Relaxed structures from a DFT study of a vacancy of Se in free-standing monolayer SnSe (puckered)

They can include metastable forms and reference structures, such as a clean host or a free molecule. Learned potentials proposed many of the starting structures, and made any amorphous part.

A slab (Se49Sn50, charge +2), relaxed in HSE06:
99
Lattice="20.9809 0 0 0 22.5508 0 0 0 19" pbc="T T F"
Sn 0.002 4.577 8.028
Sn 8.414 4.551 8.024
Sn 12.569 4.551 8.026
Sn 8.367 9.017 8.019
Sn 12.614 9.017 8.02
Sn 0.001 9.076 8.015
Sn 4.175 9.066 7.997
Sn 16.807 9.067 7.998
Sn 0 13.552 8.016
Sn 4.2 13.563 8.021
Sn 8.404 13.558 8.039
Sn 12.577 13.559 8.039
Sn 16.781 13.564 8.022
Sn 8.383 0.018 8.051
Sn 12.599 0.017 8.052
Sn 4.167 0.143 8.105
Sn 16.815 0.143 8.111
Sn 4.192 4.51 8.068
Sn 16.792 4.508 8.071
Sn 0 18.043 8.056
Sn 4.169 18.09 8.071
Sn 8.382 18.135 8.067
Sn 12.598 18.135 8.067
Sn 16.812 18.089 8.07
Se 6.231 7.099 8.201
Se 14.751 7.1 8.2
Se 2.11 7.197 8.232
Se 10.491 7.18 8.206
Se 18.87 7.196 8.23
Se 10.491 11.618 8.218
Se 2.1 11.677 8.224
Se 6.328 11.703 8.224
Se 14.653 11.704 8.225
Se 18.881 11.678 8.223
Se 1.971 2.589 8.262
Se 19.01 2.589 8.261
Se 6.295 2.687 8.265
Se 10.491 2.673 8.279
Se 14.687 2.686 8.265
Se 2.099 16.189 8.271
Se 6.249 16.244 8.255
Se 14.733 16.244 8.256
Se 18.881 16.188 8.271
Se 10.491 16.283 8.27
Se 10.491 20.691 8.27
Se 6.23 20.761 8.306
Se 14.752 20.761 8.31
Se 1.909 20.979 8.344
Se 19.074 20.98 8.35
Sn 0.002 0.152 9.251
Se 8.402 0.402 10.725
Se 12.58 0.403 10.726
Se 0.001 5.032 10.701
Se 8.396 4.977 10.7
Se 12.587 4.976 10.702
Se -0.001 9.416 10.696
Se 8.343 9.354 10.709
Se 12.64 9.353 10.71
Se 4.21 9.464 10.669
Se 16.772 9.464 10.671
Se 0 13.915 10.697
Se 4.214 13.903 10.701
Se 16.767 13.903 10.703
Se 8.41 13.959 10.711
Se 12.57 13.959 10.712
Se 0.001 18.4 10.741
Se 4.101 18.53 10.749
Se 8.349 18.485 10.745
Se 12.63 18.485 10.746
Se 4.198 0.562 10.784
Se 16.784 0.562 10.79
Se 4.07 4.8 10.763
Se 16.913 4.798 10.766
Se 16.877 18.527 10.751
Sn 10.49 2.266 10.946
Sn 2.307 2.602 10.941
Sn 18.677 2.603 10.94
Sn 10.491 6.847 10.895
Sn 2.064 6.893 10.908
Sn 6.379 6.863 10.862
Sn 14.601 6.864 10.861
Sn 18.919 6.893 10.907
Sn 10.49 11.227 10.872
Sn 2.105 11.322 10.898
Sn 6.263 11.337 10.898
Sn 14.718 11.337 10.899
Sn 18.876 11.323 10.897
Sn 2.096 15.772 10.942
Sn 6.304 15.796 10.919
Sn 14.676 15.796 10.92
Sn 18.886 15.773 10.941
Sn 10.49 15.867 10.933
Sn 10.49 20.332 10.95
Sn 6.363 2.332 10.952
Sn 14.619 2.331 10.952
Sn 2.053 20.298 10.998
Sn 18.927 20.294 11.003
Sn 6.292 20.388 10.968
Sn 14.688 20.386 10.971

A slab (Se49Sn50, charge +2), relaxed in HSE06:
99
Lattice="20.9809 0 0 0 22.5508 0 0 0 19" pbc="T T F"
Sn 0.008 22.542 7.735
Sn 8.401 0.021 8.339
Sn 12.583 0.022 8.338
Sn -0.001 4.591 8.336
Sn 8.425 4.578 8.347
Sn 12.557 4.578 8.344
Sn -0.001 9.078 8.342
Sn 4.179 9.069 8.335
Sn 16.8 9.07 8.335
Sn -0.001 13.539 8.337
Sn -0.001 18.02 8.345
Sn 4.186 18.065 8.343
Sn 16.795 18.066 8.345
Sn 4.227 0.174 8.382
Sn 16.758 0.177 8.38
Sn 4.201 4.534 8.365
Sn 16.777 4.539 8.358
Sn 8.358 9.029 8.366
Sn 12.621 9.031 8.367
Sn 8.412 13.546 8.37
Sn 12.568 13.545 8.37
Sn 4.203 13.555 8.352
Sn 16.776 13.555 8.352
Sn 8.387 18.115 8.374
Sn 12.597 18.117 8.375
Se 10.489 7.208 8.549
Se 1.978 2.605 8.575
Se 18.991 2.616 8.564
Se 6.312 2.71 8.564
Se 10.491 2.687 8.59
Se 14.669 2.711 8.563
Se 6.222 7.096 8.559
Se 14.755 7.1 8.56
Se 2.114 7.202 8.559
Se 18.866 7.202 8.558
Se 10.489 11.607 8.59
Se 2.101 11.673 8.563
Se 6.329 11.701 8.572
Se 14.651 11.701 8.573
Se 18.879 11.673 8.564
Se 2.098 16.182 8.571
Se 6.257 16.226 8.597
Se 14.725 16.227 8.6
Se 18.882 16.181 8.573
Se 10.492 16.267 8.593
Se 10.491 20.687 8.57
Se 6.245 20.767 8.584
Se 14.739 20.77 8.585
Se 1.992 20.936 8.602
Se 18.998 20.945 8.607
Se 8.405 0.402 11.014
Se 12.575 0.402 11.013
Se -0.002 5.028 11.006
Se 8.402 4.974 11.027
Se 12.578 4.974 11.024
Se 0 9.41 11.024
Se 4.206 9.463 11.008
Se 16.773 9.463 11.008
Se -0.001 13.928 11.013
Se 4.204 13.916 11.029
Se 16.777 13.914 11.029
Se 8.412 13.961 11.038
Se 12.567 13.96 11.039
Se -0.001 18.422 11.019
Se 8.35 18.491 11.046
Se 12.633 18.493 11.046
Se 4.1 18.551 11.016
Se 16.88 18.552 11.017
Se 4.222 0.56 11.057
Se 16.758 0.563 11.055
Se 4.079 4.805 11.068
Se 16.898 4.808 11.064
Se 8.337 9.361 11.052
Se 12.638 9.363 11.054
Sn 6.382 2.337 11.249
Sn 14.598 2.339 11.247
Sn 2.326 2.592 11.233
Sn 18.654 2.597 11.223
Sn 6.372 6.849 11.216
Sn 14.611 6.847 11.216
Sn 2.061 6.886 11.234
Sn 10.491 6.854 11.235
Sn 18.916 6.886 11.233
Sn 10.488 11.227 11.247
Sn 2.102 11.317 11.238
Sn 6.266 11.332 11.246
Sn 14.713 11.332 11.247
Sn 18.877 11.316 11.238
Sn 2.097 15.782 11.249
Sn 18.882 15.782 11.25
Sn 10.491 2.267 11.253
Sn 6.306 15.795 11.263
Sn 14.673 15.793 11.265
Sn 10.49 15.863 11.259
Sn 2.041 20.32 11.262
Sn 10.492 20.335 11.252
Sn 18.94 20.321 11.264
Sn 6.289 20.389 11.252
Sn 14.693 20.394 11.252

A slab (Se49Sn50, charge +1, net moment 1 μB), relaxed in HSE06:
99
Lattice="20.9809 0 0 0 22.5508 0 0 0 19" pbc="T T F"
Sn 4.407 4.674 7.949
Sn 12.622 0.008 8.032
Sn 0 4.261 8.011
Sn 12.604 4.53 7.963
Sn 8.506 4.585 7.98
Sn 16.706 4.621 7.982
Sn 4.11 9.017 7.966
Sn 16.826 9.031 7.951
Sn 20.959 9.047 7.974
Sn 12.659 9.145 8.005
Sn 8.538 9.185 7.998
Sn 12.582 13.506 8.031
Sn 0.01 13.571 8.007
Sn 4.167 13.613 8.015
Sn 16.833 13.594 8.028
Sn 8.274 13.691 8.05
Sn 8.419 22.544 8.024
Sn 16.846 0.072 8.064
Se 18.721 2.712 8.136
Se 6.088 6.938 8.138
Sn 8.38 18.03 8.05
Sn 16.771 18.015 8.054
Sn 12.579 18.1 8.053
Sn 20.969 18.144 8.091
Sn 4.093 18.262 8.121
Sn 4.155 22.521 8.066
Se 10.526 2.656 8.228
Se 14.663 2.665 8.201
Se 6.402 2.76 8.185
Se 18.886 7.133 8.16
Se 2.057 7.178 8.171
Se 14.697 7.211 8.208
Se 10.536 7.295 8.169
Se 10.376 11.564 8.164
Se 2.092 11.682 8.191
Se 14.701 11.717 8.19
Se 18.9 11.705 8.214
Se 6.264 11.763 8.203
Se 6.331 16.139 8.237
Se 14.671 16.156 8.222
Se 10.509 20.677 8.243
Se 10.527 16.208 8.261
Se 18.87 16.189 8.263
Se 2.061 16.295 8.261
Se 2.202 20.564 8.272
Se 6.305 20.698 8.297
Se 14.742 20.715 8.273
Se 1.406 1.873 8.519
Se 19.154 21.043 8.455
Sn 20.843 0.098 9.905
Se 3.913 4.605 10.596
Se 20.916 4.898 10.638
Se 12.6 4.976 10.626
Se 4.173 9.433 10.629
Se 16.815 9.426 10.621
Se 8.432 0.426 10.683
Se 12.601 0.401 10.702
Se 4.302 0.491 10.731
Se 16.746 0.516 10.725
Se 16.777 4.9 10.674
Se 8.471 5.039 10.65
Se 8.222 9.277 10.667
Se 0.002 9.395 10.651
Se 12.613 9.486 10.689
Se 12.529 13.813 10.704
Se 0.012 13.931 10.681
Se 4.171 13.943 10.692
Se 8.414 13.926 10.73
Se 16.776 13.922 10.712
Se 8.419 18.409 10.73
Se 16.794 18.435 10.719
Se 12.624 18.468 10.724
Sn 18.821 2.305 10.78
Sn 2.006 6.726 10.828
Sn 18.866 6.802 10.834
Sn 6.46 6.934 10.806
Sn 10.58 6.89 10.848
Sn 10.521 11.332 10.826
Se 4.224 18.422 10.818
Se 20.958 18.45 10.782
Sn 6.407 2.345 10.862
Sn 10.531 2.28 10.896
Sn 14.645 2.355 10.883
Sn 14.707 6.819 10.87
Sn 2.082 11.301 10.856
Sn 6.203 11.316 10.858
Sn 14.756 11.325 10.865
Sn 18.911 11.279 10.878
Sn 14.659 15.725 10.887
Sn 2.097 15.824 10.919
Sn 6.275 15.838 10.892
Sn 10.457 15.796 10.923
Sn 18.908 15.786 10.924
Sn 2.088 20.346 10.918
Sn 10.502 20.314 10.913
Sn 14.668 20.357 10.931
Sn 2.318 2.393 11.042
Sn 6.334 20.286 10.964
Sn 18.841 20.224 11.051

A slab (Se49Sn50), relaxed in HSE06:
99
Lattice="20.9809 0 0 0 22.5508 0 0 0 19" pbc="T T F"
Sn 4.177 -0.001 8.015
Sn 16.803 -0.001 8.017
Sn 0 4.565 7.962
Sn -0.001 18.033 8.045
Sn 8.385 0.031 8.123
Sn 12.596 0.031 8.123
Se 2.092 2.679 8.14
Se 18.89 2.678 8.139
Sn 8.396 4.535 8.127
Sn 12.586 4.535 8.127
Sn 4.217 4.566 8.092
Sn 16.764 4.565 8.092
Sn 0 9.068 8.113
Sn 4.207 9.058 8.136
Sn 16.774 9.058 8.136
Sn 0 13.558 8.131
Sn 4.209 13.56 8.147
Sn 16.772 13.56 8.148
Sn -0.001 0.219 8.169
Sn 8.403 9.045 8.172
Sn 12.579 9.044 8.173
Sn 8.393 13.58 8.189
Sn 12.588 13.58 8.189
Sn 4.176 18.099 8.152
Sn 8.39 18.099 8.17
Sn 12.59 18.099 8.171
Sn 16.804 18.099 8.152
Se 2.035 20.762 8.22
Se 18.945 20.763 8.226
Se 6.283 2.667 8.263
Se 10.491 2.653 8.305
Se 14.698 2.667 8.265
Se 2.101 7.189 8.28
Se 6.3 7.168 8.336
Se 14.682 7.167 8.336
Se 18.88 7.189 8.281
Se 2.108 11.688 8.323
Se 18.873 11.687 8.323
Se 2.111 16.178 8.3
Se 18.868 16.177 8.3
Se 6.281 20.697 8.306
Se 10.49 20.714 8.329
Se 14.7 20.697 8.307
Se 10.491 7.154 8.357
Se 6.314 11.685 8.36
Se 10.491 11.707 8.369
Se 14.666 11.685 8.36
Se 6.272 16.236 8.355
Se 10.49 16.222 8.378
Se 14.708 16.236 8.356
Se 0.001 4.865 10.641
Se 4.085 0.413 10.673
Se 16.897 0.415 10.674
Sn 1.723 1.953 10.675
Sn 19.252 1.963 10.678
Se -0.001 18.433 10.695
Se 8.358 0.426 10.779
Se 12.622 0.426 10.779
Se 4.17 4.873 10.758
Se 8.375 4.879 10.797
Se 12.606 4.879 10.797
Se 16.813 4.872 10.758
Se 0 9.425 10.78
Se 4.193 9.414 10.803
Se 8.399 9.418 10.835
Se 12.583 9.417 10.836
Se 16.788 9.414 10.803
Se 0 13.938 10.792
Se 4.195 13.947 10.81
Se 16.785 13.947 10.811
Se 4.126 18.511 10.821
Se 8.371 18.499 10.832
Se 12.61 18.499 10.833
Se 16.855 18.51 10.822
Sn 6.206 2.288 10.923
Sn 14.775 2.287 10.925
Sn 2.072 6.744 10.933
Sn 18.911 6.742 10.934
Se 8.382 13.974 10.852
Se 12.598 13.974 10.852
Sn 2.045 20.379 10.864
Sn 18.935 20.378 10.869
Sn 10.49 2.278 10.971
Sn 6.255 6.743 10.999
Sn 10.491 6.744 11.014
Sn 14.727 6.742 10.999
Sn 2.097 11.295 10.987
Sn 6.291 11.286 11.02
Sn 10.491 11.289 11.032
Sn 14.691 11.285 11.021
Sn 18.884 11.295 10.987
Sn 2.088 15.824 10.971
Sn 6.276 15.835 11.016
Sn 10.49 15.844 11.038
Sn 14.704 15.834 11.017
Sn 18.893 15.824 10.971
Sn 6.263 20.374 10.977
Sn 10.49 20.367 11
Sn 14.717 20.373 10.978

A slab (Se49Sn50, charge -1, net moment 1 μB), relaxed in r2SCAN+rVV10:
99
Lattice="20.8404 0 0 0 22.4615 0 0 0 19" pbc="T T F"
Sn 16.674 0.029 7.935
Sn 20.837 17.967 7.919
Sn 4.22 0.007 8.004
Sn 8.356 0 8.049
Sn 12.507 0.051 8.027
Sn 16.659 4.603 8.036
Sn 0.011 13.502 8.047
Sn 16.661 13.483 8.041
Sn 8.357 18 8.031
Sn 12.525 17.975 8.019
Sn 16.696 18.032 8.04
Se 2.116 20.591 8.007
Sn 0.045 0.072 8.103
Se 18.741 2.715 8.126
Sn 0.093 4.42 8.057
Sn 12.484 4.548 8.075
Sn 0.017 9.003 8.104
Sn 4.155 8.988 8.147
Sn 8.273 8.974 8.14
Sn 12.462 9.028 8.122
Sn 16.675 9.036 8.065
Sn 4.177 13.518 8.076
Sn 8.316 13.537 8.108
Sn 12.483 13.52 8.078
Sn 4.167 18.045 8.051
Se 18.753 20.628 8.124
Sn 8.277 4.526 8.153
Se 2.091 16.135 8.24
Se 18.741 16.116 8.23
Se 6.318 20.557 8.224
Se 14.591 20.639 8.239
Se 10.404 2.682 8.32
Se 14.589 2.701 8.252
Sn 4.008 4.342 8.311
Se 14.571 7.175 8.33
Se 18.759 7.165 8.318
Se 2.097 11.648 8.333
Se 14.573 11.623 8.315
Se 18.767 11.635 8.305
Se 10.4 11.65 8.335
Se 6.256 16.146 8.274
Se 10.466 16.095 8.273
Se 14.628 16.139 8.283
Se 10.452 20.623 8.268
Se 6.208 2.633 8.39
Se 2.093 7.144 8.408
Se 6.202 7.089 8.411
Se 10.38 7.136 8.378
Se 6.25 11.653 8.367
Se 1.953 2.449 8.677
Se 16.716 0.421 10.598
Se 20.818 18.398 10.563
Se 4.249 0.164 10.672
Se 8.376 0.365 10.716
Se 12.532 0.424 10.684
Sn 18.899 2.191 10.727
Se 12.512 4.899 10.746
Se 16.694 4.875 10.714
Se 20.784 4.89 10.712
Se 16.663 9.419 10.724
Se -0.001 13.916 10.699
Se 4.158 13.949 10.728
Se 12.52 13.906 10.733
Se 16.684 13.895 10.698
Se 8.39 18.333 10.674
Se 4.102 18.444 10.706
Se 12.556 18.384 10.677
Se 16.732 18.447 10.71
Sn 1.947 20.419 10.654
Se 8.313 4.864 10.818
Se 4.161 9.413 10.805
Se 8.319 9.409 10.791
Se 12.482 9.409 10.779
Se 20.838 9.421 10.761
Se 8.322 13.954 10.76
Sn 18.822 20.338 10.762
Sn 0.964 1.105 10.895
Sn 14.636 2.284 10.907
Se 4.125 4.848 10.926
Sn 2.072 15.816 10.914
Sn 14.595 15.765 10.945
Sn 18.758 15.784 10.902
Sn 6.229 15.858 10.943
Sn 10.416 20.2 10.935
Sn 14.616 20.281 10.909
Sn 6.137 20.355 10.921
Sn 6.183 2.099 11.026
Sn 10.427 2.261 10.974
Sn 10.395 6.734 11.036
Sn 14.62 6.75 10.986
Sn 18.771 6.758 10.981
Sn 2.077 11.286 11
Sn 6.241 11.28 11.03
Sn 10.401 11.285 10.999
Sn 14.575 11.282 10.98
Sn 18.747 11.278 10.974
Sn 10.4 15.825 10.951
Sn 2.037 6.706 11.067
Sn 6.188 6.704 11.081

A slab (Se49Sn50, charge -1, net moment 1 μB), relaxed in r2SCAN+rVV10:
99
Lattice="20.8404 0 0 0 22.4615 0 0 0 19" pbc="T T F"
Sn 16.742 8.988 7.843
Sn 12.468 0.053 7.919
Sn 8.416 4.618 7.938
Sn 12.538 4.567 7.898
Sn 16.658 4.552 7.899
Sn 4.053 8.916 7.91
Sn 20.821 8.989 7.915
Sn 8.484 9.219 7.898
Sn 12.581 9.16 7.859
Sn 0.042 13.555 7.87
Sn 4.14 13.581 7.914
Sn 8.208 13.565 7.905
Sn 12.631 13.631 7.912
Sn 16.781 13.606 7.859
Sn 8.297 17.921 7.912
Sn 12.446 17.928 7.884
Sn 0.081 18.138 7.903
Sn 16.806 18.203 7.876
Sn 16.621 22.428 7.891
Sn 8.341 0.055 7.964
Sn 0.027 4.147 8.048
Sn 4.246 4.606 8.04
Sn 4.093 18.243 7.981
Se 18.574 20.432 8.019
Sn 4.142 0.038 8.057
Se 5.949 6.831 8.096
Se 18.786 7.088 8.142
Se 14.607 7.222 8.121
Se 10.496 7.296 8.12
Se 10.233 11.429 8.066
Se 2.071 11.661 8.13
Se 6.163 11.679 8.144
Se 18.803 11.698 8.131
Se 14.699 11.753 8.089
Se 14.404 15.929 8.075
Se 6.314 16.024 8.136
Se 18.818 16.273 8.108
Se 10.448 2.71 8.196
Se 14.565 2.674 8.161
Se 6.341 2.775 8.227
Se 1.996 7.107 8.216
Se 10.401 16.082 8.161
Se 2.099 16.243 8.169
Se 2.265 20.51 8.239
Se 10.403 20.64 8.165
Se 14.509 20.619 8.162
Se 18.62 2.643 8.251
Se 6.297 20.659 8.268
Se 1.429 1.805 8.618
Sn 20.803 0.295 10.377
Se 12.529 4.996 10.548
Se 8.082 9.178 10.549
Se 16.732 9.42 10.495
Se 12.595 9.528 10.523
Se 0.015 13.943 10.526
Se 16.742 14.004 10.525
Se 12.47 18.353 10.546
Se 12.491 0.423 10.587
Se 16.597 0.357 10.562
Se 8.394 0.47 10.623
Se 16.607 4.966 10.555
Se 8.426 5.062 10.594
Se 4.091 9.393 10.56
Se 20.821 9.415 10.572
Se 12.377 13.659 10.585
Se 8.339 13.801 10.572
Se 4.123 13.932 10.583
Se 4.313 18.242 10.647
Se 16.534 18.247 10.567
Se 8.389 18.309 10.583
Se 20.836 18.464 10.586
Se 4.323 0.454 10.738
Se 3.91 4.634 10.688
Se 20.759 4.81 10.66
Sn 10.498 11.446 10.723
Sn 14.695 15.863 10.722
Sn 18.805 20.303 10.652
Sn 14.592 2.272 10.819
Sn 18.728 6.743 10.814
Sn 6.332 6.9 10.765
Sn 10.519 6.921 10.788
Sn 14.603 6.88 10.792
Sn 6.173 11.227 10.797
Sn 2.054 11.292 10.792
Sn 14.687 11.337 10.756
Sn 18.788 11.295 10.793
Sn 10.362 15.634 10.826
Sn 2.099 15.828 10.821
Sn 6.18 15.857 10.801
Sn 18.834 15.859 10.769
Sn 10.416 20.218 10.818
Sn 14.531 20.206 10.821
Sn 18.65 2.232 10.918
Sn 10.468 2.328 10.857
Sn 6.37 2.363 10.889
Sn 1.989 6.642 10.88
Sn 6.293 20.138 10.914
Sn 1.97 20.476 10.881
Sn 2.254 2.224 11.157

A slab (Se49Sn50, charge -1, net moment 1 μB), relaxed in HSE06:
99
Lattice="20.9809 0 0 0 22.5508 0 0 0 19" pbc="T T F"
Sn 20.978 18.03 7.941
Sn 16.792 0.023 7.974
Se 2.127 20.669 7.984
Sn 4.238 0 8.052
Sn 12.592 0.047 8.072
Sn 0.04 0.059 8.099
Se 18.872 2.723 8.102
Sn 0.09 4.438 8.093
Sn 12.569 4.558 8.117
Sn 16.772 4.613 8.072
Sn 0.018 9.032 8.135
Sn 16.785 9.069 8.097
Sn 0.014 13.545 8.075
Sn 16.774 13.525 8.068
Sn 4.208 13.564 8.107
Sn 8.375 13.585 8.139
Sn 12.567 13.57 8.108
Sn 12.611 18.038 8.058
Sn 4.198 18.109 8.076
Sn 8.414 18.07 8.078
Sn 16.808 18.092 8.064
Se 18.876 20.699 8.099
Sn 8.412 22.547 8.096
Se 14.689 2.703 8.229
Sn 8.333 4.537 8.197
Sn 4.185 9.016 8.182
Sn 8.336 9.006 8.172
Sn 12.55 9.056 8.154
Se 2.107 16.191 8.204
Se 6.299 16.207 8.246
Se 10.54 16.151 8.241
Se 14.726 16.193 8.25
Se 18.868 16.171 8.19
Se 6.356 20.639 8.205
Se 10.52 20.701 8.25
Se 14.692 20.717 8.212
Se 10.474 2.685 8.299
Se 10.452 7.153 8.349
Se 14.669 7.195 8.298
Se 18.885 7.19 8.288
Se 2.115 11.683 8.296
Se 6.295 11.69 8.333
Se 10.471 11.692 8.302
Se 14.673 11.658 8.272
Se 18.895 11.67 8.265
Se 6.243 2.638 8.374
Sn 4.04 4.359 8.351
Se 6.252 7.115 8.389
Se 2.11 7.163 8.38
Se 1.96 2.458 8.671
Se 16.844 0.419 10.637
Se 20.955 18.457 10.584
Sn 1.965 20.47 10.629
Se 4.279 0.148 10.72
Se 12.622 0.42 10.728
Sn 19.042 2.192 10.696
Se 16.806 4.891 10.747
Se 20.916 4.913 10.743
Se 16.8 13.939 10.723
Se 0 13.963 10.726
Se 8.461 18.382 10.72
Se 12.646 18.446 10.716
Se 4.125 18.511 10.729
Se 16.845 18.506 10.731
Sn 18.945 20.404 10.736
Se 8.428 0.362 10.763
Se 12.599 4.909 10.786
Se 4.191 9.447 10.837
Se 8.38 9.444 10.821
Se 12.57 9.444 10.807
Se -0.001 9.452 10.791
Se 16.776 9.451 10.754
Se 12.608 13.948 10.759
Se 4.187 13.995 10.758
Se 8.377 14.006 10.791
Sn 0.99 1.103 10.879
Sn 14.742 2.286 10.882
Se 8.374 4.881 10.858
Sn 14.674 11.328 10.938
Sn 18.872 11.317 10.935
Sn 14.692 15.811 10.911
Sn 18.886 15.839 10.861
Sn 2.088 15.869 10.876
Sn 6.273 15.911 10.914
Sn 10.465 15.889 10.919
Sn 10.492 20.264 10.914
Sn 6.168 20.433 10.899
Sn 14.723 20.351 10.879
Sn 6.227 2.104 11.01
Sn 10.5 2.265 10.952
Se 4.164 4.885 10.958
Sn 2.049 6.736 11.039
Sn 10.47 6.757 11.007
Sn 14.72 6.771 10.954
Sn 18.895 6.787 10.95
Sn 2.092 11.325 10.963
Sn 6.287 11.32 10.994
Sn 10.477 11.327 10.966
Sn 6.239 6.738 11.059

A slab (Se49Sn50, charge -1, net moment 1 μB), relaxed in HSE06:
99
Lattice="20.9809 0 0 0 22.5508 0 0 0 19" pbc="T T F"
Sn 12.547 0.032 7.934
Sn 12.625 4.565 7.922
Sn 16.764 4.559 7.926
Sn 4.069 8.927 7.932
Sn 16.845 9.01 7.874
Sn 20.955 9.007 7.938
Sn 8.556 9.241 7.918
Sn 12.663 9.179 7.893
Sn 0.036 13.584 7.893
Sn 4.165 13.608 7.939
Sn 8.256 13.587 7.938
Sn 16.887 13.637 7.887
Sn 12.723 13.666 7.937
Sn 8.351 17.958 7.929
Sn 12.516 17.963 7.905
Sn 0.074 18.186 7.916
Sn 16.913 18.24 7.878
Sn 16.72 22.485 7.904
Sn 8.398 0.036 7.975
Sn 4.301 4.628 8.026
Sn 8.474 4.617 7.953
Sn 4.116 18.294 7.999
Se 18.664 20.461 7.965
Sn 4.176 0.005 8.061
Se 14.662 2.665 8.12
Sn 0.012 4.124 8.062
Se 5.99 6.849 8.072
Se 18.9 7.108 8.108
Se 14.701 7.23 8.087
Se 10.574 7.308 8.089
Se 10.299 11.442 8.051
Se 2.078 11.684 8.093
Se 6.194 11.698 8.111
Se 18.922 11.721 8.093
Se 14.8 11.782 8.062
Se 14.482 15.957 8.051
Se 6.364 16.052 8.097
Se 10.462 16.112 8.123
Se 2.104 16.289 8.12
Se 18.949 16.316 8.061
Se 10.468 20.704 8.12
Se 14.597 20.677 8.11
Se 18.731 2.64 8.235
Se 10.517 2.701 8.15
Se 6.388 2.774 8.18
Se 2 7.112 8.175
Se 2.297 20.561 8.2
Se 6.338 20.722 8.219
Se 1.409 1.77 8.611
Sn 20.934 0.295 10.38
Se 16.839 9.437 10.528
Se 0.011 13.977 10.548
Se 16.707 0.326 10.575
Se 12.571 0.401 10.602
Se 8.445 0.455 10.633
Se 12.612 4.99 10.573
Se 16.713 4.971 10.582
Se 8.486 5.064 10.61
Se 8.127 9.189 10.569
Se 4.108 9.405 10.581
Se 20.957 9.432 10.595
Se 12.687 9.547 10.556
Se 12.448 13.683 10.608
Se 8.392 13.823 10.603
Se 4.14 13.97 10.604
Se 16.859 14.05 10.551
Se 16.634 18.289 10.57
Se 8.44 18.362 10.598
Se 12.543 18.404 10.563
Se 20.97 18.526 10.599
Sn 18.938 20.368 10.593
Se 4.348 0.441 10.74
Se 3.925 4.627 10.672
Se 20.886 4.811 10.669
Sn 6.391 6.919 10.739
Sn 14.781 11.36 10.728
Sn 10.582 11.482 10.707
Sn 14.814 15.93 10.697
Sn 18.96 15.904 10.722
Se 4.347 18.29 10.665
Sn 14.69 2.249 10.776
Sn 10.535 2.315 10.81
Sn 6.407 2.351 10.841
Sn 1.993 6.637 10.836
Sn 18.848 6.752 10.778
Sn 10.592 6.918 10.754
Sn 14.698 6.887 10.756
Sn 6.205 11.239 10.762
Sn 2.062 11.316 10.754
Sn 18.913 11.319 10.755
Sn 10.423 15.66 10.79
Sn 2.108 15.872 10.772
Sn 6.211 15.905 10.759
Sn 10.48 20.28 10.772
Sn 14.621 20.259 10.768
Sn 1.968 20.541 10.836
Sn 18.757 2.227 10.899
Sn 6.335 20.195 10.866
Sn 2.288 2.229 11.126

A slab (Se49Sn50, charge -2), relaxed in r2SCAN+rVV10:
99
Lattice="20.8404 0 0 0 22.4615 0 0 0 19" pbc="T T F"
Sn 0.036 3.973 7.82
Sn 16.61 4.607 7.911
Sn 16.731 8.943 7.923
Sn 0.066 8.964 7.945
Sn 12.55 13.446 7.938
Sn 16.674 13.485 7.88
Sn 20.836 13.547 7.916
Sn 8.404 17.846 7.927
Sn 12.533 17.941 7.909
Sn 4.088 18.132 7.943
Sn 20.797 18.081 7.873
Sn 16.738 18.186 7.907
Sn 4.207 22.278 7.897
Sn 16.682 22.429 7.876
Sn 8.327 0.051 8.021
Sn 12.48 0.102 7.966
Se 1.154 1.391 8.032
Sn 12.443 4.594 8.002
Sn 8.247 9.038 8.032
Sn 12.433 9.077 7.978
Sn 4.151 13.584 7.957
Sn 8.288 13.576 7.978
Sn 8.199 4.622 8.145
Se 18.857 7.07 8.105
Sn 4.139 9.006 8.06
Se 18.77 11.657 8.137
Se 14.602 16.154 8.129
Se 18.724 16.204 8.131
Se 2.301 20.331 8.149
Se 18.698 20.594 8.1
Se 14.526 2.743 8.196
Se 18.549 2.662 8.217
Se 14.571 7.187 8.186
Se 10.488 11.593 8.172
Se 14.665 11.557 8.165
Se 2.077 11.698 8.196
Se 6.421 15.967 8.179
Se 10.516 15.999 8.2
Se 2.038 16.201 8.151
Se 6.387 20.504 8.173
Se 14.506 20.634 8.18
Se 10.409 20.702 8.199
Se 10.347 2.734 8.266
Se 2.125 7.137 8.3
Se 10.338 7.194 8.296
Se 6.197 11.703 8.25
Se 6.115 2.748 8.426
Se 6.193 7.136 8.386
Sn 3.764 4.147 8.734
Sn 20.825 0.267 10.163
Sn 2.259 2.124 10.422
Se 0.122 4.669 10.443
Se 16.616 0.394 10.542
Se 16.683 13.913 10.532
Se 20.771 18.414 10.539
Se 4.268 0.186 10.565
Se 12.499 0.466 10.628
Se 16.65 4.974 10.568
Se 16.774 9.306 10.583
Se 12.545 9.394 10.63
Se 20.833 9.462 10.593
Se 8.436 13.777 10.644
Se 12.607 13.797 10.606
Se 20.804 13.947 10.568
Se 4.113 13.984 10.612
Se 4.346 18.165 10.61
Se 8.453 18.278 10.587
Se 12.498 18.37 10.57
Se 16.627 18.4 10.594
Se 8.362 0.413 10.691
Se 12.481 4.974 10.662
Sn 18.885 6.599 10.738
Se 4.12 9.459 10.712
Se 8.318 9.529 10.668
Sn 18.726 20.283 10.724
Sn 14.612 2.303 10.841
Se 8.306 4.953 10.803
Sn 14.649 11.183 10.827
Sn 18.759 11.279 10.801
Sn 10.417 11.402 10.837
Sn 14.62 15.772 10.771
Sn 18.725 15.806 10.787
Sn 2.037 15.858 10.81
Sn 6.189 15.878 10.839
Sn 6.304 20.087 10.836
Sn 10.443 20.211 10.845
Sn 14.551 20.263 10.836
Sn 1.879 20.43 10.789
Sn 18.728 2.225 10.874
Sn 10.418 2.336 10.909
Sn 14.593 6.872 10.85
Sn 2.045 11.336 10.86
Sn 6.226 11.362 10.911
Sn 10.478 15.63 10.863
Sn 6.232 2.128 11.019
Sn 1.984 6.761 10.965
Sn 10.405 6.817 10.957
Sn 6.287 6.952 11.068
Se 4.22 5.154 11.18
